Relaxed crystal structures

MnSnO3 (R-3), relaxed in r2SCANh:
{"group": "R-3", "cell": {"a": 5.348, "c": 14.471}, "sites": [["Mn", "6c", 0, 0, 0.1377], ["Sn", "6c", 0, 0, 0.3486], ["O", "18f", 0.0169, 0.3091, 0.2541]]}

Mg2Mn2Ta2O9 (P-3c1), relaxed in r2SCAN:
{"group": "P-3c1", "cell": {"a": 5.214, "c": 14.278}, "sites": [["Mg", "4d", "1/3", "2/3", 0.1907], ["Mn", "4d", "1/3", "2/3", 0.4799], ["Ta", "4c", 0, 0, 0.1453], ["O", "6f", 0.2882, 0, 0.25], ["O", "12g", 0.0344, 0.3447, 0.5877]]}

Mg2Mn2Ta2O9 (P-3c1), relaxed in r2SCAN:
{"group": "P-3c1", "cell": {"a": 5.238, "c": 14.118}, "sites": [["Mn", "4d", "1/3", "2/3", 0.1973], ["Mg", "4d", "1/3", "2/3", 0.4864], ["Ta", "4c", 0, 0, 0.1401], ["O", "6f", 0.2785, 0, 0.25], ["O", "12g", 0.0212, 0.3386, 0.5828]]}

LaMnO(AsO4) (P-1), relaxed in r2SCAN:
{"group": "P-1", "cell": {"a": 5.284, "b": 7.537, "c": 7.485, "alpha": 110.09, "beta": 116.64, "gamma": 94.33}, "sites": [["La", "2i", 0.0704, 0.2714, 0.0562], ["Mn", "2i", 0.2855, 0.9229, 0.7585], ["As", "2i", 0.3314, 0.3462, 0.6847], ["O", "2i", 0.1355, 0.2553, 0.4053], ["O", "2i", 0.1783, 0.1833, 0.7429], ["O", "2i", 0.2877, 0.0077, 0.0609], ["O", "2i", 0.3079, 0.6419, 0.2334], ["O", "2i", 0.3289, 0.579, 0.8071]]}
